Relaxed crystal structures

Sr2CrOsO6 (I4/m), relaxed in r2SCAN:
{"group": "I4/m", "cell": {"a": 5.5, "c": 7.838}, "sites": [["Sr", "4d", 0, 0.5, 0.25], ["Cr", "2a", 0, 0, 0], ["Os", "2b", 0, 0, 0.5], ["O", "4e", 0, 0, 0.2502], ["O", "8h", 0.2229, 0.2773, 0]]}

Sr2MnTcO6 (I4/m), relaxed in r2SCAN:
{"group": "I4/m", "cell": {"a": 5.468, "c": 7.777}, "sites": [["Sr", "4d", 0, 0.5, 0.25], ["Mn", "2a", 0, 0, 0], ["Tc", "2b", 0, 0, 0.5], ["O", "4e", 0, 0, 0.2441], ["O", "8h", 0.2196, 0.2681, 0]]}

Sr2ReTcO6 (I4/m), relaxed in r2SCAN:
{"group": "I4/m", "cell": {"a": 5.581, "c": 7.982}, "sites": [["Sr", "4d", 0, 0.5, 0.25], ["Re", "2a", 0, 0, 0], ["Tc", "2b", 0, 0, 0.5], ["O", "4e", 0, 0, 0.2492], ["O", "8h", 0.2118, 0.2869, 0]]}

Sr2VReO6 (I4/mmm), relaxed in r2SCAN:
{"group": "I4/mmm", "cell": {"a": 5.585, "c": 7.692}, "sites": [["Sr", "4d", 0, 0.5, 0.25], ["V", "2a", 0, 0, 0], ["Re", "2b", 0, 0, 0.5], ["O", "4e", 0, 0, 0.2475], ["O", "8h", 0.2509, 0.2509, 0]]}
